Relaxed crystal structures

Cs2CdI4 (P21/m), relaxed in r2SCAN+rVV10:
{"group": "P2_1/m", "cell": {"a": 7.783, "b": 8.287, "c": 10.981, "beta": 110.5}, "sites": [["Cs", "2e", 0.1921, 0.25, 0.5345], ["Cs", "2e", 0.3037, 0.25, 0.0917], ["Cd", "2e", 0.1897, 0.75, 0.2792], ["I", "2e", 0.3624, 0.75, 0.5517], ["I", "2e", 0.4231, 0.75, 0.1386], ["I", "4f", 0.9541, 0.0142, 0.214]]}

Cs3CdI5 (I4/mcm), relaxed in r2SCAN+rVV10:
{"group": "I4/mcm", "cell": {"a": 10.001, "c": 16.869}, "sites": [["Cs", "4a", 0, 0, 0.25], ["Cs", "8h", 0.6488, 0.1488, 0], ["Cd", "4b", 0, 0.5, 0.25], ["I", "4c", 0, 0, 0], ["I", "16l", 0.1566, 0.6566, 0.15]]}

Cs2CdI4 (Fd-3m), relaxed in r2SCAN+rVV10:
{"group": "Fd-3m", "origin": 2, "cell": {"a": 14.406}, "sites": [["Cd", "8a", 0.125, 0.125, 0.125], ["Cs", "16d", 0.5, 0.5, 0.5], ["I", "32e", 0.2375, 0.2375, 0.2375]]}

BaCdI4 (I41/a), relaxed in r2SCAN+rVV10:
{"group": "I4_1/a", "origin": 2, "cell": {"a": 7.755, "c": 16.946}, "sites": [["Cd", "4a", 0, 0.25, 0.125], ["Ba", "4b", 0, 0.25, 0.625], ["I", "16f", 0.1685, -0.0089, 0.2117]]}

CsK2CdI5 (I4/mcm), relaxed in r2SCAN+rVV10:
{"group": "I4/mcm", "cell": {"a": 9.559, "c": 16.474}, "sites": [["Cs", "4a", 0, 0, 0.25], ["K", "8h", 0.6512, 0.1512, 0], ["Cd", "4b", 0, 0.5, 0.25], ["I", "4c", 0, 0, 0], ["I", "16l", 0.1571, 0.6571, 0.1412]]}

Cs2RbCdI5 (I4/mcm), relaxed in r2SCAN+rVV10:
{"group": "I4/mcm", "cell": {"a": 9.867, "c": 16.982}, "sites": [["Rb", "4a", 0, 0, 0.25], ["Cs", "8h", 0.647, 0.147, 0], ["Cd", "4b", 0, 0.5, 0.25], ["I", "4c", 0, 0, 0], ["I", "16l", 0.1592, 0.6592, 0.1514]]}

Cs2CdI4 (Cmc21), relaxed in r2SCAN+rVV10:
{"group": "Cmc2_1", "cell": {"a": 9.646, "b": 14.954, "c": 10.154}, "sites": [["Cs", "4a", 0, 0.0387, 0.4], ["Cs", "4a", 0, 0.3796, 0.8467], ["Cd", "4a", 0, 0.3313, 0.2462], ["I", "4a", 0, 0.2823, 0.5058], ["I", "4a", 0, 0.1805, 0.0837], ["I", "8b", 0.224, 0.4417, 0.1695]]}

Cs2CdI4 (C2221), relaxed in r2SCAN+rVV10:
{"group": "C222_1", "cell": {"a": 8.419, "b": 13.414, "c": 11.949}, "sites": [["Cs", "4a", 0.1227, 0, 0], ["Cs", "4b", 0, 0.2787, 0.25], ["Cd", "4b", 0, 0.6413, 0.25], ["I", "8c", 0.111, 0.2551, 0.5631], ["I", "8c", 0.2445, 0.0191, 0.3088]]}
